Relaxed surfaces of La3AuCl3 (I4132)

Miller indices refer to the conventional cell with roughly a = 12.1 Å. A slab's termination, or an adsorbate's site, needn't be the most stable one. Unless it was free, the lattice is the bulk crystal's, which may come from another functional.

A (110) slab (4 Au, 12 Cl and 12 La atoms), relaxed in RPBE with the first 15 atoms held:
28
Lattice="10.8042 0 0 -3.6014 10.1863 0 0 0 22.3081" pbc="T T F"
Au 2.701 0 10.077
Cl -0.816 2.577 10.129
Cl 2.616 7.61 10.129
La 4.365 2.498 10.161
La 0.9 5.093 10.244
Cl 6.302 5.093 10.181
La -2.565 7.688 10.161
La 1.037 1.322 12.199
La 0.764 8.865 12.199
Cl 6.218 1.333 12.283
Au 2.701 3.82 12.283
Au -0.9 6.366 12.283
Cl 6.387 8.853 12.283
La 8.103 3.965 12.366
La 4.502 6.222 12.366
Cl 5.982 1.234 7.918
Cl 6.623 8.952 7.918
Cl 2.398 3.582 7.98
Cl -0.597 6.604 7.98
La 0.838 1.14 8.185
La 0.963 9.046 8.185
Cl -0.809 2.6 14.212
La 0.9 5.093 14.235
Cl 2.609 7.586 14.212
La 4.526 2.699 14.257
La 8.079 7.487 14.257
Cl 2.701 0 14.448
Au 6.302 5.093 14.51

A (110) slab (4 Au, 12 Cl and 12 La atoms), relaxed in RPBE with the first 13 atoms held:
28
Lattice="10.8042 0 0 -3.6014 10.1863 0 0 0 22.3081" pbc="T T F"
Cl 5.982 1.234 6.668
Cl 2.398 3.582 6.73
Cl -0.597 6.604 6.73
Cl 6.623 8.952 6.668
La 0.838 1.14 6.935
La 0.963 9.046 6.935
Au 2.701 0 8.827
La 4.365 2.498 8.911
Cl -0.816 2.577 8.879
Cl 6.302 5.093 8.931
Cl 2.616 7.61 8.879
La -2.565 7.688 8.911
La 0.9 5.093 8.994
La 1.072 1.278 11.05
Cl 6.287 1.314 11.015
La 0.728 8.908 11.05
Cl 6.318 8.872 11.015
Au 2.711 3.825 11.077
Au -0.911 6.361 11.077
La 8.073 4.005 11.19
La 4.532 6.182 11.19
Cl -0.81 2.614 12.995
La 4.564 2.656 13.008
La 0.9 5.093 13.02
La 8.041 7.53 13.008
Cl 2.611 7.572 12.995
Cl 2.701 0 13.305
Au 6.302 5.093 13.367

A (110) slab with C added as an adsorbate (4 Au, 1 C, 12 Cl and 12 La atoms), relaxed in RPBE with the first 15 atoms held:
29
Lattice="10.8042 0 0 -3.6014 10.1863 0 0 0 22.3081" pbc="T T F"
Au 6.302 5.093 6.548
Cl 2.701 0 6.611
Cl -0.809 2.6 6.846
La 4.526 2.699 6.802
La 0.9 5.093 6.823
La 8.079 7.487 6.802
Cl 2.609 7.586 6.846
La 8.103 3.965 8.692
La 4.502 6.222 8.692
Cl 6.218 1.333 8.775
Au 2.701 3.82 8.775
Au -0.9 6.366 8.775
Cl 6.387 8.853 8.775
La 1.037 1.322 8.859
La 0.764 8.865 8.859
La 0.894 5.053 10.821
Au 2.721 0.006 10.899
Cl -0.859 2.526 10.858
Cl 6.29 4.991 10.885
Cl 2.549 7.582 10.95
La 4.283 2.481 11.067
La -2.558 7.651 11.546
Cl 5.931 9.051 12.661
C -1.509 9.301 12.939
La 0.678 0.872 13.1
Cl 2.327 3.442 13.064
Cl -0.488 6.114 13.201
La 0.714 8.887 13.173
Cl 5.614 1.247 13.431

A (110) slab with C added as an adsorbate (4 Au, 1 C, 12 Cl and 12 La atoms), relaxed in RPBE with the first 13 atoms held:
29
Lattice="10.8042 0 0 -3.6014 10.1863 0 0 0 22.3081" pbc="T T F"
Cl 5.982 1.234 6.668
Cl 2.398 3.582 6.73
Cl -0.597 6.604 6.73
Cl 6.623 8.952 6.668
La 0.838 1.14 6.935
La 0.963 9.046 6.935
Au 2.701 0 8.827
La 4.365 2.498 8.911
Cl -0.816 2.577 8.879
Cl 6.302 5.093 8.931
Cl 2.616 7.61 8.879
La -2.565 7.688 8.911
La 0.9 5.093 8.994
Cl 5.862 8.736 10.794
C -1.691 9.135 10.757
La 1.015 1.281 11.042
Cl 6.298 1.265 10.983
Au 2.723 3.783 11.105
La 8.018 3.92 11.135
Au -0.911 6.185 11.112
La 0.717 8.915 11.13
La 4.544 6.134 11.243
La -2.629 8.149 12.599
Cl -0.889 2.62 13.036
La 4.609 2.634 13.023
La 0.91 5.051 13.054
Cl 2.628 7.44 13.097
Au 6.414 5.18 13.348
Cl 3.282 0.02 13.743

A (110) slab with C added as an adsorbate (4 Au, 1 C, 12 Cl and 12 La atoms), relaxed in RPBE with the first 13 atoms held:
29
Lattice="10.8042 0 0 -3.6014 10.1863 0 0 0 22.3081" pbc="T T F"
Cl 5.982 1.234 6.668
Cl 2.398 3.582 6.73
Cl -0.597 6.604 6.73
Cl 6.623 8.952 6.668
La 0.838 1.14 6.935
La 0.963 9.046 6.935
Au 2.701 0 8.827
La 4.365 2.498 8.911
Cl -0.816 2.577 8.879
Cl 6.302 5.093 8.931
Cl 2.616 7.61 8.879
La -2.565 7.688 8.911
La 0.9 5.093 8.994
Au -0.947 6.333 10.998
La 1.079 1.296 11.106
Au 2.773 3.804 11.106
La 7.989 3.949 11.053
La 4.63 6.233 11.128
Cl 6.407 8.73 11.113
La 0.648 8.897 11.118
Cl 6.18 1.44 11.185
C 6.329 5.088 12.445
Cl 9.89 2.57 12.905
La 0.799 5.111 12.978
Cl 2.644 7.542 12.956
La 4.964 3.323 13.175
La 7.877 6.908 13.202
Cl -1.225 9.861 13.173
Au -1.11 5.838 15.356

A (110) slab (4 Au, 12 Cl and 12 La atoms), relaxed in RPBE with the first 15 atoms held:
28
Lattice="10.8042 0 0 -3.6014 10.1863 0 0 0 22.3081" pbc="T T F"
Au 6.302 5.093 6.548
Cl 2.701 0 6.611
Cl -0.809 2.6 6.846
La 4.526 2.699 6.802
La 0.9 5.093 6.823
La 8.079 7.487 6.802
Cl 2.609 7.586 6.846
La 8.103 3.965 8.692
La 4.502 6.222 8.692
Cl 6.218 1.333 8.775
Au 2.701 3.82 8.775
Au -0.9 6.366 8.775
Cl 6.387 8.853 8.775
La 1.037 1.322 8.859
La 0.764 8.865 8.859
La 0.9 5.094 10.811
Cl 6.3 5.093 10.897
Cl -0.874 2.551 10.955
La 4.319 2.56 11.04
La -2.521 7.628 11.039
Cl 2.674 7.637 10.953
Au 2.699 0.002 11.06
La 0.792 1.136 12.895
La 1.005 9.05 12.894
Cl 2.35 3.595 13.136
Cl -0.549 6.589 13.133
Cl 5.977 1.268 13.205
Cl 6.64 8.913 13.224
